Relaxed surfaces of Ga2TeSe (R3m)

Miller indices refer to the conventional cell with roughly a = 3.9 Å, c = 24.6 Å. A slab's termination, or an adsorbate's site, needn't be the most stable one. Unless it was free, the lattice is the bulk crystal's, which may come from another functional.

A (0001) slab (4 Ga, 2 Se and 2 Te atoms), relaxed in r2SCAN+rVV10 with the first 4 atoms held:
8
Lattice="3.9218 0 0 -1.9609 3.3964 0 0 0 27.3386" pbc="T T F"
Ga 1.961 1.132 10.647
Te 0 0 11.965
Se 0 2.264 15.374
Ga 0 0 16.463
Se 0 0 7.136
Ga 1.961 1.132 8.218
Ga 0 0 18.89
Te 0 2.264 20.212

A (11-20) slab (14 Ga, 7 Se and 7 Te atoms), relaxed in r2SCAN+rVV10:
28
Lattice="6.7927 0 0 2.2642 8.2439 0 0 0 26.0254" pbc="T T F"
Te 2.362 3.594 6.683
Se 4.494 6.96 7.347
Ga 7.153 2.372 7.529
Ga 2.6 8.193 7.824
Ga 3.306 2.462 8.888
Te 5.577 3.831 8.974
Ga 3.315 0.023 9.083
Se 7.797 7.09 9.262
Ga 6.721 2.523 11.018
Te 2.228 3.792 10.954
Ga 6.722 0.082 11.121
Se 4.464 7.271 11.116
Ga 3.319 0.134 13.013
Ga 3.332 2.555 13.013
Te 5.619 3.857 13.013
Se 7.838 7.235 13.013
Ga 6.722 0.082 14.904
Se 4.464 7.271 14.909
Ga 6.721 2.523 15.008
Te 2.228 3.792 15.071
Se 7.797 7.09 16.764
Ga 3.315 0.023 16.943
Ga 3.306 2.462 17.138
Te 5.577 3.831 17.051
Ga 2.6 8.193 18.202
Ga 7.153 2.372 18.497
Se 4.494 6.96 18.679
Te 2.362 3.594 19.343

A (01-18) slab (14 Ga, 7 Se and 7 Te atoms), relaxed in r2SCAN+rVV10 with the first 12 atoms held:
28
Lattice="3.9218 0 0 0 12.2471 0 0 0 29.7136" pbc="T T F"
Ga 0 8.868 11.702
Se 0 3.152 12.15
Ga 1.961 4.722 12.193
Te 1.961 8.918 13.439
Ga 1.961 6.356 13.989
Se 1.961 0.64 14.436
Ga 0 2.21 14.479
Te 0 6.406 15.725
Ga 0 3.845 16.275
Se 0 10.375 16.722
Ga 1.961 11.946 16.765
Te 1.961 3.894 18.011
Ga 0 11.843 6.834
Se 0 7.951 7.626
Te 1.961 1.328 7.82
Ga 1.961 9.488 7.908
Ga 1.961 11.478 9.358
Se 1.961 5.582 9.871
Ga 0 7.126 9.986
Te 0 11.486 11.081
Ga 1.961 1.287 18.641
Se 1.961 7.908 18.934
Ga 0 9.408 18.974
Te 0 1.223 20.412
Ga 0 10.857 20.899
Ga 1.961 7.679 21.44
Se 0 6.483 22.061
Te 1.961 10.193 22.498

A (01-15) slab (12 Ga, 6 Se and 6 Te atoms), relaxed in r2SCAN+rVV10 with the first 11 atoms held:
24
Lattice="3.9218 0 0 1.9609 10.0002 0 0 0 30.0016" pbc="T T F"
Te 3.922 0.536 11.609
Se 3.922 4.629 11.672
Ga 1.961 8.169 12.73
Ga 3.922 4.245 14.155
Te 3.922 8.614 14.409
Se 1.961 2.706 14.472
Ga 3.922 6.246 15.53
Ga 1.961 2.322 16.955
Te 1.961 6.692 17.209
Se 3.922 0.784 17.272
Ga 1.961 4.324 18.329
Ga 3.922 0.004 7.376
Te 1.961 1.903 7.984
Se 1.961 6.374 8.934
Ga 3.922 7.936 8.873
Ga 1.961 0.163 9.921
Ga 1.961 6.129 11.414
Ga 3.922 0.374 19.695
Se 3.922 8.914 20.027
Te 3.922 4.671 20.079
Ga 3.922 2.264 21.196
Ga 3.922 9.328 22.517
Te 1.961 2.025 22.908
Se 1.961 8.332 23.418
